Relaxed crystal structures

Ni2PdO3 (P-3m1), relaxed in r2SCAN+U:
{"group": "P-3m1", "cell": {"a": 3.006, "c": 7.602}, "sites": [["Pd", "1a", 0, 0, 0], ["Ni", "2d", "2/3", "1/3", 0.3434], ["O", "2d", "1/3", "2/3", 0.1941], ["O", "1b", 0, 0, 0.5]]}
